Relaxed point defects in SnGe4O10 (P-1)

Each is one defect in a periodic cell, named by the atoms that it adds and removes. Nearby atoms may have rearranged, and its site needn't be the most stable one. Unless it was free, the lattice is the bulk crystal's, which may come from another functional.

One Sn vacancy (Ge32O80Sn7, charge -3, atomic moments summing to 0.8 μB), loosely relaxed in r2SCAN:
119
Lattice="-8.9479 -5.3159 0.0472 -9.0121 5.3765 -0.0073 0.0696 -2.6608 -12.2757" pbc="T T T"
O -5.349 -4.151 -11.586
O -14.309 -4.105 -11.564
O -9.814 -4.113 -11.57
O -9.84 1.24 -11.633
O -10.218 -6.794 -11.466
O -5.76 -1.467 -11.493
O -14.698 -1.438 -11.452
O -10.227 -1.447 -11.475
O -3.547 -2.661 -10.615
O -17.003 -2.597 -10.609
O -12.498 -2.618 -10.577
O -8.023 -2.628 -10.585
O -7.444 -0.035 -10.558
O -11.905 -5.373 -10.541
O -7.396 -5.376 -10.504
O -11.93 -0.02 -10.536
Sn -8.918 -4.256 -9.775
Sn -4.453 -4.281 -9.795
Sn -13.397 -4.237 -9.768
Ge -15.674 -1.569 -9.803
Ge -11.157 -1.56 -9.785
Ge -6.682 -1.578 -9.798
Ge -2.2 -1.6 -9.839
Sn -8.954 1.118 -9.829
O -9.807 -5.876 -8.953
O -14.902 -3.09 -8.995
O -10.401 -3.09 -8.992
O -5.919 -3.107 -8.999
O -14.331 -0.521 -8.953
O -9.823 -0.519 -8.969
O -5.338 -0.54 -8.983
O -10.453 2.25 -9.038
O -16.599 -1.654 -8.085
O -12.093 -1.652 -8.081
O -7.602 -1.678 -8.084
O -3.121 -1.692 -8.115
O -8.035 -4.361 -7.962
O -12.52 -4.339 -7.958
O -12.57 1.005 -7.987
O -8.077 0.982 -7.998
Ge -8.922 -5.87 -7.288
Ge -6.71 -3.167 -7.277
Ge -11.186 -3.132 -7.268
Ge -13.45 -0.503 -7.297
Ge -8.946 -0.543 -7.283
Ge -4.445 -0.535 -7.316
Ge -11.24 2.193 -7.319
Ge -6.759 2.177 -7.331
O -10.303 -4.707 -6.604
O -5.812 -4.717 -6.579
O -14.314 -2.013 -6.587
O -9.813 -2.032 -6.554
O -5.319 -2.036 -6.588
O -10.336 0.639 -6.613
O -5.844 0.629 -6.634
O -9.854 3.311 -6.627
O -12.548 -0.572 -5.653
O -3.553 -0.592 -5.679
O -7.601 2.09 -5.664
O -8.033 -5.945 -5.647
O -7.55 -3.261 -5.617
O -12.07 -3.235 -5.629
O -8.065 -0.6 -5.636
O -12.072 2.106 -5.647
Ge -6.696 0.53 -4.953
Ge -6.673 -4.78 -4.863
Ge -11.08 -4.74 -4.867
Ge -13.441 -2.065 -4.91
Ge -4.422 -2.066 -4.912
Ge -11.17 0.548 -4.925
Ge -8.984 3.28 -4.945
Ge -8.929 -2.164 -4.774
O -5.29 -3.593 -4.264
O -9.848 1.745 -4.284
O -5.376 1.736 -4.303
O -9.834 -3.615 -4.214
O -1.322 -0.99 -4.198
O -14.747 -0.925 -4.154
O -5.763 -0.927 -4.162
O -10.274 -0.931 -4.132
O -12.554 -2.073 -3.262
O -3.523 -2.095 -3.269
O -3.051 0.442 -3.279
O -8.088 3.262 -3.307
O -7.44 -4.833 -3.215
O -8.03 -2.093 -3.222
O -11.96 0.485 -3.215
O -7.468 0.511 -3.237
Ge -6.765 -1.083 -2.463
Sn -8.966 1.649 -2.47
Sn -4.494 1.625 -2.487
Sn -13.44 1.675 -2.451
Ge -11.166 -1.083 -2.431
Ge -2.177 -0.996 -2.442
Ge -15.739 -0.932 -2.435
O -10.442 -2.575 -1.688
O -5.882 -2.532 -1.663
O -5.418 0.033 -1.653
O -0.92 0.032 -1.698
O -10.478 2.772 -1.711
O -5.987 2.801 -1.733
O -14.349 0.073 -1.618
O -9.868 0.053 -1.623
O -3.183 -1.173 -0.754
O -7.682 4.207 -0.794
O -8.028 -3.787 -0.653
O -12.155 -1.113 -0.723
O -7.622 -1.105 -0.72
O -3.628 1.507 -0.662
O -8.083 1.546 -0.649
O -12.552 1.553 -0.63
Ge -8.951 -5.221 -0.105
Ge -11.177 -2.659 -0.028
Ge -6.773 -2.695 -0.016
Ge -13.455 0.05 0.027
Ge -8.966 0.02 0.013
Ge -4.516 -0.009 -0.012
Ge -11.224 2.731 0.01
Ge -6.75 2.713 -0.019

One interstitial Ge atom (Ge33O80Sn8, charge +4), loosely relaxed in r2SCAN:
121
Lattice="-8.9479 -5.3159 0.0472 -9.0121 5.3765 -0.0073 0.0696 -2.6608 -12.2757" pbc="T T T"
O -14.344 -4.097 -11.559
O -9.819 -4.14 -11.575
O -5.37 -4.141 -11.578
O -9.906 1.219 -11.621
O -10.187 -6.821 -11.452
O -5.721 -1.463 -11.473
O -14.66 -1.44 -11.48
O -10.199 -1.446 -11.487
O -17.019 -2.71 -10.612
O -12.477 -2.695 -10.603
O -7.985 -2.697 -10.609
O -3.543 -2.713 -10.608
O -7.466 -0.08 -10.556
O -7.383 -5.473 -10.507
O -11.909 -5.435 -10.537
O -11.988 -0.094 -10.531
Ge -15.653 -1.731 -9.97
Ge -11.118 -1.655 -9.877
Ge -2.212 -1.669 -9.86
Sn -13.393 -4.313 -9.797
Sn -8.883 -4.304 -9.803
Sn -4.484 -4.3 -9.796
Ge -6.675 -1.607 -9.825
Sn -9.03 1.001 -9.846
O -9.861 -5.872 -8.966
O -14.865 -3.109 -8.996
O -10.329 -3.135 -8.969
O -9.909 -0.561 -8.951
O -10.413 2.253 -9.007
O -5.945 -3.13 -8.943
O -5.369 -0.556 -8.946
O -14.456 -0.496 -8.767
O -12.082 -1.763 -8.166
O -16.646 -1.781 -8.125
O -7.678 -1.696 -8.11
O -3.101 -1.703 -8.1
O -12.494 -4.361 -7.978
O -8.113 0.905 -8.043
O -12.538 0.996 -8.017
O -7.937 -4.588 -7.918
Ge -6.786 1.943 -7.405
Ge -9.312 -5.845 -7.268
Ge -11.209 -3.159 -7.289
Ge -13.037 -0.563 -7.311
Ge -15.69 -0.516 -7.301
Ge -9.011 -0.547 -7.305
Ge -4.402 -0.532 -7.33
Ge -11.247 2.189 -7.314
Ge -6.694 -2.94 -7.221
O -9.869 -2.012 -6.552
O -14.41 -1.802 -6.618
O -10.361 0.648 -6.607
O -5.794 0.634 -6.604
O -9.891 3.312 -6.568
O -10.329 -4.618 -6.514
O -5.761 -4.578 -6.501
O -5.3 -1.973 -6.548
O -7.928 -5.941 -5.801
O -8.06 -0.579 -5.677
O -3.522 -0.568 -5.67
O -12.106 2.106 -5.651
O -7.58 2.095 -5.717
O -12.127 -3.199 -5.642
O -7.593 -3.223 -5.625
O -12.495 -0.572 -5.611
Ge -8.984 -2.012 -4.878
Ge -4.397 -2.015 -4.888
Ge -11.138 0.629 -4.886
Ge -6.681 0.567 -4.921
Ge -8.94 3.272 -4.931
Ge -11.184 -4.709 -4.833
Ge -13.457 -2.002 -4.847
Ge -6.629 -4.606 -4.748
O -9.83 1.797 -4.268
O -5.398 1.812 -4.278
O -9.854 -3.53 -4.225
O -5.315 -3.497 -4.202
O -1.231 -0.887 -4.183
O -10.265 -0.868 -4.113
O -5.75 -0.885 -4.139
O -14.775 -0.815 -4.139
O -8.017 -2.082 -3.281
O -3.497 -2.08 -3.278
O -8.032 3.269 -3.324
O -7.505 -4.848 -3.184
O -12.542 -2.043 -3.243
O -11.98 0.527 -3.223
O -7.495 0.494 -3.244
O -3.01 0.479 -3.223
Sn -4.491 1.65 -2.459
Sn -8.952 -3.648 -2.409
Ge -15.695 -0.988 -2.397
Ge -11.211 -0.99 -2.418
Ge -6.71 -1.017 -2.443
Ge -2.198 -1.036 -2.445
Sn -13.417 1.708 -2.414
Sn -8.951 1.67 -2.445
O -5.934 -2.556 -1.684
O -10.446 -2.535 -1.673
O -0.907 0.039 -1.657
O -10.457 2.803 -1.699
O -5.976 2.795 -1.703
O -5.408 0.048 -1.628
O -14.369 0.082 -1.625
O -9.882 0.061 -1.626
O -7.673 -1.176 -0.766
O -3.192 -1.188 -0.771
O -7.714 4.174 -0.791
O -12.15 -1.159 -0.744
O -8.049 1.497 -0.653
O -3.575 1.49 -0.664
O -8.028 -3.842 -0.614
O -12.535 1.505 -0.631
Ge -11.204 -2.661 0.032
Ge -6.727 -2.651 0.002
Ge -13.437 -0.006 0.005
Ge -8.968 0.005 0.002
Ge -4.491 0.003 -0.001
Ge -11.271 2.707 0.006
Ge -6.758 2.679 0.002
Ge -9.031 5.347 -0.037

One interstitial Ge atom (Ge33O80Sn8, charge +2), loosely relaxed in r2SCAN:
121
Lattice="-8.9479 -5.3159 0.0472 -9.0121 5.3765 -0.0073 0.0696 -2.6608 -12.2757" pbc="T T T"
Ge -6.655 0.032 -12.269
Ge -11.159 0.051 -12.263
O -10.232 -6.867 -11.604
O -14.276 -4.112 -11.583
O -9.803 -4.135 -11.605
O -5.329 -4.148 -11.623
O -9.832 1.211 -11.61
O -10.217 -1.453 -11.488
O -5.722 -1.467 -11.505
O -14.694 -1.443 -11.502
O -11.924 -5.432 -10.602
O -3.568 -2.696 -10.615
O -17.009 -2.612 -10.587
O -12.48 -2.632 -10.596
O -7.992 -2.624 -10.61
O -7.374 -5.402 -10.509
O -11.92 -0.027 -10.532
O -7.394 -0.026 -10.538
Ge -2.18 -1.704 -10.038
Ge -15.586 -1.639 -9.874
Sn -13.35 -4.274 -9.795
Sn -4.479 -4.322 -9.82
Sn -8.907 -4.229 -9.813
Ge -11.135 -1.582 -9.82
Ge -6.627 -1.572 -9.827
Sn -8.941 1.076 -9.808
O -9.86 -5.917 -9.238
O -14.852 -3.167 -9.034
O -10.42 -3.108 -8.984
O -5.848 -3.056 -9.008
O -14.319 -0.554 -8.967
O -5.221 -0.589 -8.981
O -9.81 -0.543 -8.976
O -10.489 2.222 -9.038
O -7.943 -4.069 -8.057
O -16.416 -1.723 -8.143
O -12.08 -1.605 -8.09
O -7.516 -1.525 -8.091
O -2.852 -1.523 -7.958
O -12.679 1.04 -7.959
O -8.113 1.039 -7.969
O -12.524 -4.29 -7.94
Ge -10.042 -6.074 -7.436
Ge -11.255 -3.036 -7.257
Ge -6.659 -2.961 -7.296
Ge -13.429 -0.557 -7.316
Ge -8.938 -0.511 -7.313
Ge -4.446 -0.467 -7.293
Ge -11.28 2.031 -7.303
Ge -6.684 2.096 -7.349
Ge -7.835 -5.642 -7.171
O -6.032 -4.853 -6.659
O -14.312 -2.026 -6.57
O -9.777 -2.035 -6.596
O -5.215 -2.044 -6.603
O -10.397 0.537 -6.616
O -5.844 0.597 -6.614
O -10.457 -4.576 -6.52
O -9.917 3.095 -6.521
O -8.065 -0.565 -5.65
O -7.567 2.102 -5.661
O -7.509 -3.221 -5.622
O -12.08 -3.14 -5.569
O -12.623 -0.52 -5.638
O -3.568 -0.545 -5.631
O -12.102 2.082 -5.621
O -16.923 -0.562 -5.397
Ge -8.936 -2.053 -4.912
Ge -4.398 -2.051 -4.896
Ge -13.455 -2.024 -4.871
Ge -11.182 0.561 -4.905
Ge -6.694 0.565 -4.92
Ge -8.967 3.247 -4.9
Ge -11.193 -4.688 -4.816
Ge -6.598 -4.722 -4.773
O -5.273 -3.583 -4.265
O -9.834 1.731 -4.256
O -5.368 1.753 -4.282
O -9.789 -3.585 -4.25
O -10.295 -0.935 -4.152
O -5.781 -0.939 -4.166
O -1.311 -0.941 -4.188
O -14.724 -0.87 -4.066
O -8.042 -2.068 -3.272
O -3.544 -2.078 -3.254
O -8.079 3.276 -3.258
O -12.542 -2.056 -3.233
O -11.967 0.512 -3.213
O -7.471 0.492 -3.225
O -2.986 0.493 -3.196
O -7.387 -4.798 -3.109
Ge -6.709 -1.036 -2.451
Ge -2.194 -1.05 -2.451
Sn -4.496 1.645 -2.471
Sn -8.923 -3.674 -2.422
Ge -15.679 -0.998 -2.391
Ge -11.202 -1.011 -2.44
Sn -8.952 1.648 -2.443
Sn -13.435 1.676 -2.428
O -10.436 -2.556 -1.705
O -5.949 -2.578 -1.7
O -5.384 0.018 -1.659
O -0.834 -0.019 -1.701
O -10.462 2.785 -1.702
O -5.984 2.773 -1.709
O -9.862 0.039 -1.637
O -14.33 0.057 -1.611
O -7.65 -1.152 -0.761
O -3.139 -1.154 -0.757
O -12.119 -1.127 -0.75
O -7.655 4.198 -0.76
O -3.597 1.51 -0.683
O -8.045 -3.814 -0.609
O -12.544 1.546 -0.629
O -8.061 1.533 -0.639
Ge -11.208 -2.63 -0.015
Ge -6.73 -2.648 0.016
Ge -13.432 0.03 0.019
Ge -8.962 0.031 0.007
Ge -4.49 0.004 -0.027
Ge -8.983 5.343 -0.044

One interstitial Ge atom (Ge33O80Sn8, charge +3, atomic moments summing to 0.9 μB), loosely relaxed in r2SCAN:
121
Lattice="-8.9479 -5.3159 0.0472 -9.0121 5.3765 -0.0073 0.0696 -2.6608 -12.2757" pbc="T T T"
O -14.343 -4.095 -11.563
O -9.824 -4.135 -11.576
O -5.369 -4.137 -11.586
O -9.905 1.221 -11.621
O -10.19 -6.817 -11.46
O -5.718 -1.458 -11.479
O -14.661 -1.435 -11.494
O -10.199 -1.443 -11.49
O -17.017 -2.702 -10.619
O -12.476 -2.69 -10.607
O -7.984 -2.687 -10.616
O -3.538 -2.712 -10.615
O -7.467 -0.073 -10.561
O -7.391 -5.463 -10.525
O -11.919 -5.431 -10.545
O -11.99 -0.091 -10.538
Ge -15.648 -1.719 -9.971
Ge -2.214 -1.662 -9.862
Ge -11.119 -1.65 -9.874
Sn -13.396 -4.305 -9.794
Sn -8.879 -4.295 -9.803
Sn -4.487 -4.298 -9.799
Ge -6.673 -1.6 -9.827
Sn -9.023 1.013 -9.842
O -9.871 -5.862 -8.979
O -14.867 -3.112 -9.001
O -10.327 -3.13 -8.972
O -5.939 -3.121 -8.956
O -9.909 -0.553 -8.955
O -10.405 2.263 -9.011
O -5.369 -0.553 -8.949
O -14.468 -0.5 -8.785
O -12.081 -1.756 -8.164
O -16.657 -1.774 -8.124
O -7.679 -1.687 -8.116
O -3.101 -1.698 -8.102
O -12.494 -4.359 -7.977
O -8.109 0.911 -8.038
O -12.524 1.007 -8.028
O -7.924 -4.571 -7.919
Ge -6.775 1.949 -7.394
Ge -9.31 -5.857 -7.277
Ge -11.209 -3.158 -7.288
Ge -15.687 -0.518 -7.302
Ge -13.036 -0.548 -7.301
Ge -9.009 -0.544 -7.305
Ge -4.404 -0.535 -7.329
Ge -11.245 2.192 -7.313
Ge -6.703 -2.947 -7.228
O -9.869 -2.012 -6.552
O -14.42 -1.822 -6.614
O -10.358 0.645 -6.604
O -5.792 0.621 -6.596
O -9.899 3.306 -6.559
O -10.328 -4.623 -6.516
O -5.751 -4.585 -6.501
O -5.302 -1.979 -6.549
O -7.916 -5.939 -5.786
O -8.059 -0.58 -5.673
O -3.521 -0.574 -5.666
O -7.587 2.085 -5.702
O -12.129 -3.203 -5.638
O -7.598 -3.219 -5.617
O -12.486 -0.577 -5.598
O -12.111 2.099 -5.647
Ge -8.98 -2.018 -4.88
Ge -4.4 -2.024 -4.891
Ge -11.138 0.624 -4.883
Ge -6.685 0.559 -4.918
Ge -8.937 3.269 -4.929
Ge -11.184 -4.715 -4.835
Ge -13.458 -2.009 -4.846
Ge -6.637 -4.618 -4.75
O -9.836 1.796 -4.259
O -5.4 1.801 -4.271
O -9.857 -3.534 -4.222
O -5.32 -3.504 -4.198
O -1.23 -0.891 -4.176
O -10.258 -0.873 -4.106
O -5.751 -0.893 -4.134
O -14.77 -0.825 -4.126
O -8.017 -2.085 -3.275
O -3.497 -2.085 -3.277
O -8.032 3.266 -3.314
O -7.504 -4.851 -3.173
O -12.537 -2.051 -3.239
O -11.98 0.523 -3.216
O -7.498 0.489 -3.238
O -3.013 0.475 -3.221
Sn -4.49 1.646 -2.459
Sn -8.953 -3.653 -2.41
Ge -15.692 -0.992 -2.395
Ge -11.211 -0.994 -2.418
Ge -6.711 -1.02 -2.443
Ge -2.198 -1.04 -2.447
Sn -13.419 1.704 -2.415
Sn -8.952 1.667 -2.444
O -5.932 -2.556 -1.686
O -10.442 -2.535 -1.671
O -0.91 0.036 -1.656
O -10.454 2.803 -1.697
O -5.972 2.792 -1.701
O -5.409 0.046 -1.629
O -14.367 0.08 -1.625
O -9.884 0.062 -1.623
O -7.676 -1.173 -0.77
O -3.193 -1.188 -0.775
O -7.714 4.174 -0.791
O -12.151 -1.158 -0.745
O -8.048 1.498 -0.654
O -3.572 1.489 -0.668
O -8.03 -3.842 -0.619
O -12.531 1.506 -0.636
Ge -11.205 -2.657 0.032
Ge -6.729 -2.648 -0.002
Ge -13.438 -0.001 0.004
Ge -8.97 0.007 0.004
Ge -4.49 0.005 -0.002
Ge -11.27 2.71 0.007
Ge -6.756 2.682 0.001
Ge -9.032 5.349 -0.037

One interstitial Sn atom (Ge32O80Sn9, charge +4), loosely relaxed in r2SCAN:
121
Lattice="-8.9479 -5.3159 0.0472 -9.0121 5.3765 -0.0073 0.0696 -2.6608 -12.2757" pbc="T T T"
Ge -11.148 -5.246 -12.2
Ge -13.208 -2.645 -12.184
Ge -4.331 -2.571 -12.238
Ge -0.153 -2.616 -12.178
Ge -9.016 -2.491 -12.239
Ge -6.638 0.019 -12.237
Ge -11.18 0.094 -12.238
Sn -6.851 -4.766 -11.996
O -14.259 -4.099 -11.581
O -9.735 -4.128 -11.596
O -14.837 -1.509 -11.633
O -9.811 1.185 -11.595
O -5.125 -4.077 -11.533
O -5.75 -1.471 -11.509
O -10.271 -6.747 -11.412
O -10.284 -1.426 -11.428
O -7.909 -2.746 -10.709
O -17.034 -2.576 -10.592
O -3.498 -2.555 -10.567
O -7.449 -0.035 -10.551
O -11.892 -5.284 -10.486
O -12.54 -2.557 -10.513
O -11.934 0.031 -10.521
O -7.53 -5.415 -10.308
Ge -6.671 -1.56 -9.777
Sn -13.441 -4.202 -9.714
Sn -9.02 -4.161 -9.677
Sn -4.346 -4.164 -9.683
Ge -15.723 -1.54 -9.664
Ge -11.21 -1.48 -9.709
Ge -2.22 -1.52 -9.713
Sn -8.943 1.133 -9.745
O -14.955 -3.068 -8.981
O -5.935 -3.104 -9.015
O -10.462 -3.023 -8.974
O -14.308 -0.496 -9.017
O -9.837 -0.488 -8.957
O -5.349 -0.527 -8.975
O -10.457 2.286 -9.007
O -9.826 -5.829 -8.896
O -7.645 -1.678 -8.126
O -3.149 -1.677 -8.058
O -16.611 -1.621 -8.004
O -12.124 -1.629 -8.043
O -8.064 0.999 -7.959
O -12.546 -4.315 -7.926
O -8.071 -4.307 -7.91
O -12.547 1.005 -7.912
Ge -11.232 -3.121 -7.256
Ge -6.729 -3.138 -7.303
Ge -13.468 -0.505 -7.301
Ge -8.96 -0.507 -7.307
Ge -4.48 -0.511 -7.308
Ge -11.233 2.222 -7.284
Ge -6.766 2.198 -7.285
Ge -8.925 -5.819 -7.239
O -10.333 -4.687 -6.588
O -5.812 -4.696 -6.607
O -14.325 -1.998 -6.564
O -9.83 -2.006 -6.578
O -5.359 -2.017 -6.595
O -10.328 0.67 -6.606
O -5.85 0.658 -6.608
O -9.87 3.368 -6.598
O -8.067 -0.58 -5.661
O -12.061 -3.238 -5.591
O -7.532 -3.227 -5.599
O -12.576 -0.566 -5.632
O -3.611 -0.587 -5.646
O -12.095 2.124 -5.618
O -7.615 2.122 -5.628
O -8.055 -5.876 -5.545
Ge -4.472 -2.102 -4.959
Ge -11.183 0.545 -4.966
Ge -6.713 0.567 -4.967
Ge -9.021 3.259 -4.968
Ge -11.168 -4.815 -4.937
Ge -6.621 -4.754 -4.949
Ge -13.398 -2.089 -4.931
Ge -8.931 -2.07 -4.939
O -9.824 -3.603 -4.331
O -9.894 1.76 -4.286
O -5.405 1.776 -4.268
O -5.335 -3.598 -4.198
O -14.794 -0.9 -4.178
O -5.811 -0.938 -4.174
O -10.269 -0.932 -4.135
O -1.302 -0.945 -4.147
O -8.06 -2.138 -3.26
O -3.604 -1.994 -3.277
O -7.501 0.513 -3.263
O -8.183 3.255 -3.286
O -12.596 -2.045 -3.222
O -11.962 0.494 -3.247
O -2.926 0.523 -3.227
O -7.364 -4.836 -2.926
Ge -15.691 -1.24 -2.639
Sn -9.118 -3.718 -2.523
Ge -11.211 -1.03 -2.473
Ge -6.741 -1.019 -2.549
Ge -2.225 -1.043 -2.462
Sn -9.032 1.606 -2.492
Sn -4.478 1.574 -2.503
Sn -13.293 1.738 -2.469
O -10.464 -2.533 -1.662
O -14.228 0.018 -1.661
O -6.004 2.738 -1.711
O -10.529 2.78 -1.716
O -6.045 -2.758 -1.606
O -5.351 -0.059 -1.646
O -0.903 0 -1.619
O -9.98 0.099 -1.595
O -7.755 -0.884 -0.956
Ge -15.694 0.831 -1.007
O -12.091 -1.107 -0.719
O -3.116 -1.107 -0.737
O -16.503 -0.856 -0.749
O -3.6 1.578 -0.671
O -8.219 -3.7 -0.58
O -12.567 1.575 -0.604
O -8.169 1.697 -0.64

One interstitial Sn atom (Ge32O80Sn9, charge +2), loosely relaxed in r2SCAN:
121
Lattice="-8.9479 -5.3159 0.0472 -9.0121 5.3765 -0.0073 0.0696 -2.6608 -12.2757" pbc="T T T"
Ge -4.258 -2.674 -12.261
Ge 0.035 -2.67 -12.273
Ge -6.636 0.292 -12.263
Sn -7.169 -2.582 -12.183
Ge -11.21 0.1 -12.25
O -5.475 -4.022 -11.587
O -9.843 1.207 -11.596
O -10.243 -6.841 -11.451
O -14.231 -4.058 -11.524
O -14.667 -1.452 -11.456
O -5.7 -1.426 -11.475
O -10.001 -4.242 -11.434
O -10.35 -1.364 -11.408
O -7.428 -5.392 -10.607
O -3.496 -2.697 -10.609
O -16.986 -2.607 -10.597
O -12.454 -2.606 -10.596
O -12.025 -5.465 -10.531
O -12.029 0.013 -10.545
O -7.403 0.005 -10.532
O -7.874 -2.582 -10.278
Ge -2.194 -1.581 -9.769
Ge -15.691 -1.53 -9.752
Sn -8.949 1.126 -9.773
Sn -13.346 -4.158 -9.7
Sn -8.894 -4.235 -9.716
Sn -4.487 -4.224 -9.735
Ge -11.229 -1.494 -9.7
Ge -6.676 -1.426 -9.521
O -10.4 -3.055 -8.989
O -14.888 -3.048 -8.984
O -9.833 -0.501 -8.956
O -10.433 2.272 -9.014
O -9.813 -5.846 -8.933
O -5.832 -3.005 -8.889
O -14.371 -0.475 -8.948
O -5.308 -0.446 -8.92
O -16.619 -1.661 -8.079
O -12.14 -1.676 -8.073
O -3.135 -1.698 -8.097
O -12.532 0.981 -7.982
O -8.035 0.977 -7.991
O -12.469 -4.351 -7.922
O -7.981 -4.378 -7.949
O -7.579 -1.62 -7.927
Ge -8.911 -5.866 -7.27
Ge -11.176 -3.15 -7.272
Ge -13.446 -0.499 -7.294
Ge -8.956 -0.486 -7.275
Ge -4.427 -0.518 -7.274
Ge -11.237 2.205 -7.316
Ge -6.741 2.189 -7.319
Ge -6.682 -3.174 -7.239
O -10.261 -4.682 -6.567
O -5.774 -4.707 -6.57
O -14.332 -1.995 -6.569
O -9.829 -2.007 -6.588
O -5.312 -2.017 -6.552
O -5.822 0.641 -6.601
O -10.305 0.664 -6.617
O -9.864 3.338 -6.599
O -12.526 -0.605 -5.674
O -3.522 -0.623 -5.657
O -12.068 2.076 -5.654
O -7.612 2.074 -5.665
O -8.003 -5.952 -5.631
O -12.06 -3.257 -5.62
O -7.571 -3.286 -5.627
O -8.075 -0.582 -5.617
Ge -8.944 -2.121 -4.954
Ge -11.146 0.531 -4.969
Ge -6.707 0.544 -4.955
Ge -8.956 3.257 -4.956
Ge -11.14 -4.791 -4.91
Ge -6.637 -4.814 -4.918
Ge -13.425 -2.08 -4.934
Ge -4.39 -2.134 -4.946
O -5.339 -3.586 -4.26
O -9.855 1.752 -4.268
O -5.416 1.751 -4.294
O -9.859 -3.595 -4.243
O -10.263 -0.973 -4.179
O -5.701 -0.927 -4.164
O -1.254 -0.943 -4.159
O -14.716 -0.893 -4.134
O -8.013 -2.184 -3.352
O -12.546 -2.158 -3.277
O -3.494 -2.145 -3.301
O -12.011 0.398 -3.331
O -8.034 3.255 -3.31
O -7.434 -4.869 -3.217
O -7.465 0.404 -3.211
O -3.028 0.426 -3.246
Ge -6.638 -1.229 -2.612
Sn -8.952 -3.745 -2.465
Ge -11.241 -1.122 -2.544
Ge -2.184 -1.088 -2.508
Ge -15.65 -0.993 -2.462
Sn -13.365 1.582 -2.52
Sn -4.552 1.565 -2.514
Sn -8.926 1.652 -2.491
O -10.049 0.089 -1.785
O -10.404 -2.554 -1.654
O -5.764 -2.644 -1.722
O -10.437 2.79 -1.68
O -5.863 2.872 -1.693
O -0.936 0.003 -1.644
O -14.329 0.064 -1.61
O -5.522 0.033 -1.527
O -7.611 -1.517 -1.009
O -3.181 -1.192 -0.793
O -7.642 4.318 -0.796
O -8.056 -3.893 -0.66
O -12.089 -1.137 -0.737
O -12.507 1.525 -0.671
O -3.585 1.471 -0.73
O -7.919 1.796 -0.744
Ge -6.653 -2.873 -0.072
Ge -11.27 -2.727 0.039
Ge -9.686 -0.067 -0.036
Ge -13.401 0.052 0.016

O in place of one Ge atom (Ge31O81Sn8, charge -2), loosely relaxed in r2SCAN:
120
Lattice="-8.9479 -5.3159 0.0472 -9.0121 5.3765 -0.0073 0.0696 -2.6608 -12.2757" pbc="T T T"
Ge -11.154 -5.272 -12.179
Ge -13.427 -2.616 -12.225
O -9.794 1.124 -11.83
O -5.323 -4.131 -11.601
O -9.845 -4.035 -11.57
O -14.295 -4.096 -11.542
O -5.746 -1.454 -11.5
O -10.227 -1.419 -11.498
O -14.664 -1.394 -11.439
O -10.192 -6.532 -11.259
O -3.514 -2.664 -10.628
O -12.479 -2.601 -10.584
O -8.02 -2.632 -10.587
O -11.938 -0.009 -10.565
O -7.461 -0.039 -10.581
O -12.019 -5.322 -10.476
O -7.346 -5.314 -10.484
O -16.937 -2.529 -10.524
Sn -8.893 1.234 -9.879
Sn -8.934 -4.289 -9.796
Sn -4.449 -4.265 -9.792
Ge -6.689 -1.56 -9.811
Ge -15.683 -1.543 -9.781
Ge -11.137 -1.535 -9.793
Ge -2.219 -1.537 -9.798
Sn -13.436 -4.17 -9.716
O -10.458 2.276 -9.057
O -10.375 -3.058 -8.987
O -5.906 -3.078 -9.003
O -5.368 -0.506 -8.964
O -9.812 -0.444 -9.021
O -14.859 -3.028 -8.917
O -14.319 -0.501 -8.944
O -9.851 -5.814 -8.85
O -7.615 -1.662 -8.095
O -3.143 -1.693 -8.101
O -12.077 -1.642 -8.076
O -8.04 -4.336 -7.962
O -16.569 -1.602 -8.003
O -12.558 1.005 -7.988
O -8.062 1.016 -8.002
O -12.505 -4.331 -7.922
Ge -8.9 -5.852 -7.265
Ge -6.729 -3.161 -7.305
Ge -11.181 -3.132 -7.279
Ge -13.437 -0.506 -7.304
Ge -8.936 -0.499 -7.344
Ge -4.46 -0.525 -7.323
Ge -11.232 2.193 -7.338
Ge -6.758 2.198 -7.309
O -5.814 -4.713 -6.59
O -14.298 -2.002 -6.551
O -9.811 -2.004 -6.57
O -5.345 -2.029 -6.598
O -10.326 0.65 -6.623
O -5.836 0.639 -6.616
O -9.858 3.327 -6.608
O -10.265 -4.667 -6.542
O -8.061 -0.586 -5.658
O -3.567 -0.597 -5.668
O -12.08 2.102 -5.66
O -8.041 -5.93 -5.603
O -7.564 -3.259 -5.621
O -12.017 -3.223 -5.596
O -12.545 -0.566 -5.645
O -7.587 2.088 -5.645
Ge -4.458 -2.102 -4.96
Ge -8.976 3.247 -4.954
Ge -11.105 -4.769 -4.888
Ge -6.659 -4.816 -4.907
Ge -13.423 -2.062 -4.898
Ge -8.929 -2.097 -4.886
Ge -11.164 0.55 -4.941
Ge -6.674 0.538 -4.947
O -5.338 -3.616 -4.282
O -9.851 1.734 -4.284
O -5.334 1.724 -4.292
O -9.789 -3.613 -4.156
O -1.307 -0.987 -4.176
O -5.78 -0.947 -4.164
O -14.751 -0.918 -4.122
O -10.263 -0.937 -4.138
O -12.503 -2.082 -3.263
O -3.587 -2.14 -3.321
O -2.981 0.437 -3.251
O -8.07 3.233 -3.33
O -7.438 -4.881 -3.201
O -8.034 -2.091 -3.243
O -11.97 0.48 -3.236
O -7.472 0.486 -3.245
Ge -2.284 -1.136 -2.505
Sn -13.481 1.621 -2.481
Sn -8.955 1.649 -2.462
Sn -4.427 1.613 -2.477
Ge -15.703 -1.038 -2.383
Ge -11.186 -1.042 -2.42
Ge -6.707 -1.034 -2.441
Sn -8.863 -3.728 -2.289
O -10.558 2.682 -1.776
O -5.891 -2.541 -1.703
O -0.823 -0.248 -1.72
O -5.364 0.023 -1.658
O -5.889 2.728 -1.74
O -10.445 -2.595 -1.645
O -14.345 0.036 -1.623
O -9.862 0.026 -1.642
O -7.617 4.094 -0.851
O -3.217 -1.231 -0.815
O -7.618 -1.102 -0.753
O -12.15 -1.147 -0.738
O -12.584 1.495 -0.671
O -8.061 1.506 -0.671
O -3.537 1.466 -0.66
O -7.979 -3.765 -0.577
O -0.97 -0.242 -0.188
Ge -6.729 -2.672 0.017
Ge -8.95 0.043 0.018
Ge -4.498 0.018 0.008
Ge -11.308 2.651 -0.038
Ge -6.747 2.734 -0.032
